Relaxed structures from a DFT study of SiF2 adsorbed on fluorinated monoclinic HfO2(-111), with 18.3 F per nm²

They can include metastable forms and reference structures, such as a clean host or a free molecule. Learned potentials proposed many of the starting structures, and made any amorphous part.

A slab (F50Hf36O48Si), relaxed in r2SCAN+rVV10 with the first 48 atoms held:
135
Lattice="11.8704 0 0 -4.9449 11.0328 0 0 0 28" pbc="T T F"
F 9.338 1.95 5.002
F 3.736 5.632 5
F -1.868 9.308 5
F 6.496 1.331 5.55
F 0.893 5.012 5.549
F 7.156 8.689 5.55
F 2.478 2.905 5.79
F 8.741 6.584 5.793
F 3.136 10.257 5.793
F -0.059 2.375 5.91
F 6.208 6.051 5.912
F 0.603 9.726 5.913
F 7.902 3.656 6.112
F 2.297 7.333 6.113
F -3.308 11.009 6.113
F 10.588 0.273 6.436
F 4.982 3.952 6.436
F -0.624 7.63 6.437
O 4.238 0.622 6.831
Hf 9.644 2.478 6.787
O -1.368 4.301 6.831
Hf 4.039 6.155 6.787
O 4.898 7.978 6.832
Hf -1.566 9.832 6.787
Hf 6.326 0.195 7.047
Hf 0.721 3.875 7.045
Hf 6.986 7.552 7.046
Hf 3.796 2.488 7.232
Hf -1.809 6.166 7.234
Hf 4.457 9.844 7.234
F 8.348 0.873 7.5
F 2.743 4.551 7.499
F -2.862 8.229 7.502
Hf 0.484 0.349 7.714
Hf 6.749 4.027 7.713
Hf 1.143 7.705 7.713
F 1.806 2.053 7.871
O 5.873 2.157 7.941
F 8.072 5.729 7.873
O 0.267 5.835 7.941
F 2.467 9.407 7.875
O 6.533 9.512 7.942
O -0.677 2.062 8.205
O 5.588 5.74 8.205
O -0.017 9.419 8.206
O 8.494 3.226 8.455
O 2.889 6.904 8.455
O -2.716 10.583 8.455
O 3.807 2.897 9.167
O -1.803 6.601 9.171
O 4.478 10.246 9.191
O 6.592 0.185 9.525
O 0.986 3.886 9.466
O 7.259 7.543 9.517
O 0.207 0.24 9.824
O 6.474 3.908 9.814
O 0.877 7.618 9.817
Hf 5.505 1.939 10.073
Hf -0.126 5.662 10.092
Hf 6.147 9.321 10.102
O -1.404 4.1 10.248
O 4.194 0.416 10.292
Hf -0.323 2.313 10.291
Hf 5.974 5.963 10.301
O 4.87 7.74 10.293
Hf 0.388 9.67 10.317
O 9.626 1.683 10.383
Hf 8.544 3.446 10.473
O 4.008 5.351 10.522
Hf 2.923 7.162 10.511
Hf -2.691 10.813 10.506
O -1.574 9.036 10.553
Hf 2.726 3.802 10.669
Hf -2.864 7.47 10.752
Hf 8.41 0.114 10.864
O 1.729 1.869 10.985
O 8.04 5.479 11.013
O 2.4 9.173 11.12
O 1.619 5.58 11.334
O 7.197 1.882 11.367
O -3.95 9.262 11.363
O 4.426 2.867 11.63
O -1.207 6.488 11.641
O 5.044 10.087 11.673
O -0.315 2.595 12.388
O 5.997 6.109 12.357
O 0.389 9.984 12.398
O 2.649 0.124 12.609
O 8.92 3.57 12.58
O 3.286 7.265 12.639
O 2.381 3.638 12.841
F 0.146 0.12 12.87
O 8.577 7.243 12.89
F 0.705 7.392 12.956
Hf 1.432 1.804 13.062
F 6.38 3.67 13.136
Hf 7.753 5.332 13.103
Hf 2.104 8.995 13.246
F 6.24 8.494 13.312
O 2.873 10.832 13.295
Hf 7.783 1.871 13.425
F 5.463 1.355 13.477
Hf 4.371 3.298 13.539
F -0.085 4.989 13.472
Hf 1.979 5.647 13.607
Hf -1.261 6.969 13.618
Hf 5.017 10.749 13.562
O -1.635 8.895 13.762
Hf -3.713 9.284 13.762
Hf -0.767 10.679 13.928
O 4.008 5.178 13.995
Hf 4.934 6.988 14.002
Hf -1.416 3.307 14.184
F -2.371 5.407 14.344
F 4.066 9.029 14.343
O 9.628 1.5 14.418
F 3.207 1.857 14.419
F 0.402 2.255 14.738
F 6.679 5.921 14.708
F 8.181 3.506 14.797
F 2.299 7.334 14.787
F 0.818 9.556 14.787
F 6.56 10.248 14.921
F -2.724 10.695 14.973
F 1.736 4.692 15.229
F -0.3 6.856 15.27
F 8.145 8.143 15.279
F 6.923 1.289 15.457
F 5.402 3.043 15.478
F 4.774 0.47 15.922
F 4.872 7.162 15.88
F -1.155 3.857 15.961
Si 5.654 1.746 16.541
F 4.43 2.244 17.423
F 6.674 1.586 17.721

A slab (F50Hf36O48Si), relaxed in r2SCAN+rVV10 with the first 48 atoms held:
135
Lattice="11.8704 0 0 -4.9449 11.0328 0 0 0 28" pbc="T T F"
F 9.338 1.95 5.002
F 3.736 5.632 5
F -1.868 9.308 5
F 6.496 1.331 5.55
F 0.893 5.012 5.549
F 7.156 8.689 5.55
F 2.478 2.905 5.79
F 8.741 6.584 5.793
F 3.136 10.257 5.793
F -0.059 2.375 5.91
F 6.208 6.051 5.912
F 0.603 9.726 5.913
F 7.902 3.656 6.112
F 2.297 7.333 6.113
F -3.308 11.009 6.113
F 10.588 0.273 6.436
F 4.982 3.952 6.436
F -0.624 7.63 6.437
O 4.238 0.622 6.831
Hf 9.644 2.478 6.787
O -1.368 4.301 6.831
Hf 4.039 6.155 6.787
O 4.898 7.978 6.832
Hf -1.566 9.832 6.787
Hf 6.326 0.195 7.047
Hf 0.721 3.875 7.045
Hf 6.986 7.552 7.046
Hf 3.796 2.488 7.232
Hf -1.809 6.166 7.234
Hf 4.457 9.844 7.234
F 8.348 0.873 7.5
F 2.743 4.551 7.499
F -2.862 8.229 7.502
Hf 0.484 0.349 7.714
Hf 6.749 4.027 7.713
Hf 1.143 7.705 7.713
F 1.806 2.053 7.871
O 5.873 2.157 7.941
F 8.072 5.729 7.873
O 0.267 5.835 7.941
F 2.467 9.407 7.875
O 6.533 9.512 7.942
O -0.677 2.062 8.205
O 5.588 5.74 8.205
O -0.017 9.419 8.206
O 8.494 3.226 8.455
O 2.889 6.904 8.455
O -2.716 10.583 8.455
O 3.792 2.89 9.179
O -1.803 6.585 9.18
O 4.482 10.263 9.18
O 6.591 0.193 9.528
O 0.993 3.88 9.498
O 7.263 7.544 9.509
O 0.212 0.248 9.817
O 6.48 3.92 9.806
O 0.869 7.602 9.822
Hf 5.479 1.952 10.091
Hf -0.118 5.666 10.115
Hf 6.149 9.318 10.092
O 4.197 0.406 10.286
Hf -0.296 2.309 10.274
O -1.397 4.103 10.294
Hf 5.963 5.968 10.29
O 4.867 7.746 10.264
Hf 0.395 9.669 10.323
O 9.642 1.7 10.391
Hf 8.547 3.447 10.455
O 4.009 5.343 10.53
Hf 2.923 7.156 10.505
O -1.58 9.031 10.544
Hf -2.687 10.817 10.519
Hf 2.754 3.771 10.746
Hf -2.853 7.482 10.746
Hf 8.402 0.12 10.829
O 1.721 1.853 11.048
O 8.041 5.487 11.009
O 2.42 9.171 11.061
O 7.219 1.908 11.326
O 1.619 5.569 11.363
O -3.969 9.263 11.358
O 4.453 2.837 11.668
O -1.21 6.51 11.679
O 5.036 10.104 11.652
O 5.986 6.157 12.345
O -0.317 2.593 12.394
O 0.402 9.901 12.384
O 2.654 0.057 12.585
O 8.912 3.592 12.643
O 3.28 7.286 12.61
F 0.071 0.161 12.824
O 2.37 3.61 12.905
O 8.582 7.28 12.906
F 6.448 3.696 13.09
Hf 7.726 5.423 13.062
F 0.69 7.369 13.05
Hf 1.495 1.716 13.153
Hf 2.099 8.988 13.203
O 2.872 10.838 13.173
F 6.202 8.521 13.272
Hf 7.729 1.851 13.375
F 5.599 1.302 13.537
F -0.095 5.011 13.488
Hf 4.98 10.758 13.527
Hf 2.01 5.636 13.6
Hf 4.447 3.332 13.67
Hf -1.295 7.056 13.674
Hf -3.777 9.368 13.744
Hf -1.332 3.363 13.931
O 4 5.233 13.98
Hf 4.906 7.031 14.037
O -1.718 8.962 13.951
Hf -0.723 10.713 14.007
F 3.278 1.796 14.348
F 4.025 9.07 14.317
O 9.594 1.578 14.441
F -2.361 5.349 14.353
F 0.386 2.425 14.739
F 6.676 5.956 14.692
F 1.73 0.044 14.752
F 2.377 7.311 14.786
F 0.929 9.564 14.76
F 6.388 10.259 14.911
F 8.096 3.333 14.997
F 1.675 4.761 15.255
F -0.419 6.803 15.347
F 8.011 8.253 15.274
F 5.313 3.163 15.355
F 7.551 1.161 15.55
F 4.223 -0.001 15.866
F 4.914 7.258 15.9
F 10.181 3.227 16.047
Si 8.846 2.084 16.175
F 9.658 0.902 16.846
F 8.137 2.773 17.393

A slab (F50Hf36O48Si), relaxed in r2SCAN+rVV10 with the first 48 atoms held:
135
Lattice="11.8704 0 0 -4.9449 11.0328 0 0 0 28" pbc="T T F"
F 9.338 1.95 5.002
F 3.736 5.632 5
F -1.868 9.308 5
F 6.496 1.331 5.55
F 0.893 5.012 5.549
F 7.156 8.689 5.55
F 2.478 2.905 5.79
F 8.741 6.584 5.793
F 3.136 10.257 5.793
F -0.059 2.375 5.91
F 6.208 6.051 5.912
F 0.603 9.726 5.913
F 7.902 3.656 6.112
F 2.297 7.333 6.113
F -3.308 11.009 6.113
F 10.588 0.273 6.436
F 4.982 3.952 6.436
F -0.624 7.63 6.437
O 4.238 0.622 6.831
Hf 9.644 2.478 6.787
O -1.368 4.301 6.831
Hf 4.039 6.155 6.787
O 4.898 7.978 6.832
Hf -1.566 9.832 6.787
Hf 6.326 0.195 7.047
Hf 0.721 3.875 7.045
Hf 6.986 7.552 7.046
Hf 3.796 2.488 7.232
Hf -1.809 6.166 7.234
Hf 4.457 9.844 7.234
F 8.348 0.873 7.5
F 2.743 4.551 7.499
F -2.862 8.229 7.502
Hf 0.484 0.349 7.714
Hf 6.749 4.027 7.713
Hf 1.143 7.705 7.713
F 1.806 2.053 7.871
O 5.873 2.157 7.941
F 8.072 5.729 7.873
O 0.267 5.835 7.941
F 2.467 9.407 7.875
O 6.533 9.512 7.942
O -0.677 2.062 8.205
O 5.588 5.74 8.205
O -0.017 9.419 8.206
O 8.494 3.226 8.455
O 2.889 6.904 8.455
O -2.716 10.583 8.455
O 3.805 2.925 9.169
O -1.789 6.569 9.188
O 4.469 10.248 9.175
O 6.593 0.21 9.475
O 0.992 3.864 9.506
O 7.251 7.541 9.531
O 0.209 0.229 9.814
O 6.482 3.94 9.819
O 0.866 7.596 9.823
Hf 5.48 1.985 10.096
Hf -0.116 5.639 10.095
Hf 6.165 9.295 10.081
O 4.198 0.423 10.241
Hf -0.295 2.287 10.292
O -1.396 4.061 10.292
Hf 5.994 5.994 10.33
O 4.853 7.773 10.31
Hf 0.336 9.67 10.29
O -1.588 9.037 10.379
O 9.611 1.673 10.515
Hf 8.526 3.485 10.514
Hf 2.913 7.132 10.51
Hf -2.666 10.799 10.471
O 4.035 5.358 10.556
Hf 8.335 0.126 10.678
Hf 2.746 3.794 10.744
Hf -2.801 7.466 10.861
O 1.771 1.808 11
O 2.396 9.22 10.981
O 8.004 5.492 11.125
O 7.224 1.905 11.338
O 1.652 5.577 11.35
O -4.017 9.243 11.374
O 4.393 2.804 11.644
O -1.225 6.397 11.662
O 5.108 10.23 11.653
O -0.279 2.414 12.351
O 6.008 6.326 12.409
O 0.337 9.967 12.377
O 8.889 3.583 12.646
O 3.266 7.436 12.629
O -2.312 10.934 12.583
F 0.787 7.478 12.846
O 3.039 10.995 12.836
O 2.314 3.572 12.878
F 6.303 3.712 12.961
Hf 2.075 9.157 13.044
Hf 1.484 1.672 13.077
F -0.02 4.82 13.315
Hf 7.7 5.315 13.255
O 8.5 7.14 13.297
F -4.822 11.03 13.291
Hf -3.391 9.202 13.416
F 5.514 1.309 13.487
F 6.185 8.729 13.524
Hf 7.582 1.966 13.609
Hf 4.338 3.286 13.629
Hf -1.223 7.027 13.557
Hf 5.023 10.641 13.566
Hf 1.927 5.616 13.746
O 3.999 5.214 13.755
O 9.614 1.495 14.003
Hf -1.327 3.303 14.009
Hf 4.845 7.018 13.968
Hf -0.761 10.658 14.208
F 3.209 1.721 14.35
F -2.193 5.334 14.363
O -1.533 8.813 14.382
F 3.821 9.182 14.357
F 0.434 2.269 14.7
F 1.063 9.601 14.732
F 7.89 3.653 14.791
F 6.428 5.887 14.804
F -2.929 10.747 14.848
F 0.33 6.569 14.914
F 2.919 6.981 15.012
F 7.354 1 15.23
F 5.296 3.168 15.281
F 1.917 4.462 15.257
F 7.713 8.445 15.61
F 5.755 10.26 15.634
F 5.418 7.952 15.807
F -1.407 3.454 15.887
F 4.496 0.191 15.97
Si 6.57 9.116 16.568
F -4.367 10.235 17.183
F 6.094 8.488 17.923

A slab (F50Hf36O48Si), relaxed in r2SCAN+rVV10 with the first 48 atoms held:
135
Lattice="11.8704 0 0 -4.9449 11.0328 0 0 0 28" pbc="T T F"
F 9.338 1.95 5.002
F 3.736 5.632 5
F -1.868 9.308 5
F 6.496 1.331 5.55
F 0.893 5.012 5.549
F 7.156 8.689 5.55
F 2.478 2.905 5.79
F 8.741 6.584 5.793
F 3.136 10.257 5.793
F -0.059 2.375 5.91
F 6.208 6.051 5.912
F 0.603 9.726 5.913
F 7.902 3.656 6.112
F 2.297 7.333 6.113
F -3.308 11.009 6.113
F 10.588 0.273 6.436
F 4.982 3.952 6.436
F -0.624 7.63 6.437
O 4.238 0.622 6.831
Hf 9.644 2.478 6.787
O -1.368 4.301 6.831
Hf 4.039 6.155 6.787
O 4.898 7.978 6.832
Hf -1.566 9.832 6.787
Hf 6.326 0.195 7.047
Hf 0.721 3.875 7.045
Hf 6.986 7.552 7.046
Hf 3.796 2.488 7.232
Hf -1.809 6.166 7.234
Hf 4.457 9.844 7.234
F 8.348 0.873 7.5
F 2.743 4.551 7.499
F -2.862 8.229 7.502
Hf 0.484 0.349 7.714
Hf 6.749 4.027 7.713
Hf 1.143 7.705 7.713
F 1.806 2.053 7.871
O 5.873 2.157 7.941
F 8.072 5.729 7.873
O 0.267 5.835 7.941
F 2.467 9.407 7.875
O 6.533 9.512 7.942
O -0.677 2.062 8.205
O 5.588 5.74 8.205
O -0.017 9.419 8.206
O 8.494 3.226 8.455
O 2.889 6.904 8.455
O -2.716 10.583 8.455
O 3.815 2.909 9.175
O -1.791 6.597 9.165
O 4.473 10.267 9.188
O 6.619 0.215 9.515
O 0.999 3.879 9.48
O 7.257 7.563 9.486
O 0.207 0.251 9.821
O 6.483 3.921 9.818
O 0.873 7.61 9.817
Hf 5.485 1.979 10.11
Hf -0.094 5.65 10.086
Hf 6.157 9.334 10.126
O 4.204 0.422 10.252
Hf -0.286 2.315 10.294
O -1.402 4.102 10.251
Hf 5.97 5.991 10.286
O 4.87 7.772 10.279
Hf 0.379 9.68 10.307
O 9.628 1.686 10.54
Hf 8.543 3.48 10.484
O 4.024 5.359 10.513
Hf 2.921 7.141 10.512
O -1.564 9.042 10.55
Hf -2.679 10.823 10.515
Hf 8.378 0.1 10.75
Hf 2.758 3.804 10.732
Hf -2.858 7.49 10.705
O 1.77 1.848 10.974
O 8.027 5.529 10.976
O 2.43 9.199 11.001
O 1.632 5.574 11.332
O -3.955 9.26 11.334
O 7.255 1.907 11.379
O -1.183 6.521 11.627
O 4.458 2.865 11.668
O 5.08 10.191 11.706
O -0.236 2.628 12.325
O 5.981 6.191 12.341
O 0.445 10.018 12.344
O 2.626 0.046 12.615
O 8.843 3.695 12.603
O 3.264 7.343 12.588
O -3.235 7.288 12.836
F 0.16 0.085 12.924
O 2.365 3.631 12.857
F 0.788 7.445 12.902
O 3.032 10.962 12.934
Hf 1.484 1.777 13.058
Hf 7.731 5.456 13.068
Hf 2.15 9.095 13.091
F 6.418 3.709 13.151
F -0.119 4.918 13.31
F 6.223 8.534 13.328
F 5.548 1.335 13.482
Hf 7.656 1.945 13.521
Hf -1.18 6.962 13.566
O 9.674 1.519 13.738
Hf 4.389 3.312 13.677
Hf 1.914 5.627 13.723
Hf -3.622 9.261 13.746
Hf 5.17 10.637 13.714
O -1.528 8.852 13.855
Hf -1.387 3.343 14.041
O 3.968 5.209 13.962
Hf 4.853 6.998 14.035
Hf -0.722 10.697 14.054
F -2.358 5.455 14.349
F 3.971 9.052 14.251
F 3.191 1.795 14.374
F 0.307 2.102 14.671
F 6.628 5.885 14.687
F 0.996 9.501 14.678
F 8.37 3.295 14.907
F 2.633 7.138 14.88
F 0.141 6.568 15.003
F 6.684 10.136 14.983
F -2.755 10.666 14.96
F 1.736 4.461 15.212
F 8.225 8.051 15.219
F 7.283 0.997 15.294
F 5.335 3.132 15.332
F 4.586 0.188 15.833
F -1.085 3.785 15.845
F 5.122 7.481 15.839
F 4.484 10.974 15.751
F 2.501 10.021 16.837
Si 8.154 0.422 16.901

A slab (F50Hf36O48Si), relaxed in r2SCAN+rVV10 with the first 48 atoms held:
135
Lattice="11.8704 0 0 -4.9449 11.0328 0 0 0 28" pbc="T T F"
F 9.338 1.95 5.002
F 3.736 5.632 5
F -1.868 9.308 5
F 6.496 1.331 5.55
F 0.893 5.012 5.549
F 7.156 8.689 5.55
F 2.478 2.905 5.79
F 8.741 6.584 5.793
F 3.136 10.257 5.793
F -0.059 2.375 5.91
F 6.208 6.051 5.912
F 0.603 9.726 5.913
F 7.902 3.656 6.112
F 2.297 7.333 6.113
F -3.308 11.009 6.113
F 10.588 0.273 6.436
F 4.982 3.952 6.436
F -0.624 7.63 6.437
O 4.238 0.622 6.831
Hf 9.644 2.478 6.787
O -1.368 4.301 6.831
Hf 4.039 6.155 6.787
O 4.898 7.978 6.832
Hf -1.566 9.832 6.787
Hf 6.326 0.195 7.047
Hf 0.721 3.875 7.045
Hf 6.986 7.552 7.046
Hf 3.796 2.488 7.232
Hf -1.809 6.166 7.234
Hf 4.457 9.844 7.234
F 8.348 0.873 7.5
F 2.743 4.551 7.499
F -2.862 8.229 7.502
Hf 0.484 0.349 7.714
Hf 6.749 4.027 7.713
Hf 1.143 7.705 7.713
F 1.806 2.053 7.871
O 5.873 2.157 7.941
F 8.072 5.729 7.873
O 0.267 5.835 7.941
F 2.467 9.407 7.875
O 6.533 9.512 7.942
O -0.677 2.062 8.205
O 5.588 5.74 8.205
O -0.017 9.419 8.206
O 8.494 3.226 8.455
O 2.889 6.904 8.455
O -2.716 10.583 8.455
O 3.815 2.896 9.194
O -1.801 6.572 9.178
O 4.46 10.245 9.173
O 6.602 0.224 9.518
O 0.992 3.885 9.505
O 7.248 7.532 9.47
O 0.2 0.246 9.812
O 6.488 3.928 9.82
O 0.868 7.604 9.81
Hf -0.111 5.641 10.09
Hf 6.173 9.318 10.085
Hf 5.462 2.011 10.194
O 4.205 0.426 10.293
Hf -0.282 2.309 10.299
O -1.405 4.095 10.299
Hf 5.955 5.971 10.273
Hf 0.372 9.682 10.294
O 4.002 5.379 10.434
O 4.882 7.763 10.355
O 9.616 1.68 10.504
Hf 8.532 3.455 10.513
Hf 2.916 7.151 10.482
O -1.567 9.027 10.522
Hf -2.685 10.81 10.508
Hf 8.348 0.126 10.712
Hf -2.859 7.487 10.725
Hf 2.789 3.801 10.758
O 1.771 1.828 10.967
O 8.005 5.536 11.028
O 2.432 9.198 10.98
O 1.642 5.601 11.335
O -3.968 9.238 11.288
O 7.248 1.918 11.395
O 5.102 10.209 11.625
O -1.179 6.529 11.656
O 4.471 2.965 11.761
O -0.293 2.493 12.336
O 0.417 9.958 12.337
O 5.872 5.972 12.377
O 8.856 3.678 12.643
O 3.193 7.326 12.623
O -2.334 11.006 12.582
O 2.265 3.62 12.801
O -3.236 7.294 12.863
F 0.782 7.463 12.903
O 3.063 10.932 12.87
F 0.161 0 12.982
Hf 1.484 1.714 13.05
Hf 7.741 5.42 13.082
Hf 2.123 9.134 13.068
F -0.133 4.831 13.301
F 6.166 8.491 13.267
F 5.588 1.198 13.445
F 6.424 3.698 13.431
Hf 1.946 5.621 13.537
Hf -1.154 6.948 13.599
Hf 5.119 10.539 13.574
Hf 7.591 1.865 13.711
Hf -3.666 9.229 13.793
O 9.677 1.394 13.94
Hf 4.242 3.582 13.871
Hf 4.767 6.746 13.929
O -1.547 8.84 13.921
Hf -0.751 10.724 14.033
Hf -1.398 3.257 14.06
F 3.225 1.77 14.244
F -2.368 5.477 14.374
F 3.942 9.033 14.383
F 6.843 6.367 14.636
F 0.377 2.153 14.683
F 1.033 9.503 14.692
F -2.929 10.779 14.879
F 8.438 3.254 14.985
F 2.492 4.282 15.02
F 0.287 6.471 14.961
F 2.899 6.829 14.959
F 6.422 10.08 15.036
O 4.884 5.133 15.167
F 7.38 0.815 15.274
F 5.185 2.752 15.395
F -3.626 8.229 15.39
F -0.979 3.886 15.794
F -0.55 11.027 15.875
Si 5.35 5.086 16.726
F 6.791 4.536 16.937
F 5.341 6.62 17.108
F 4.324 4.343 17.626
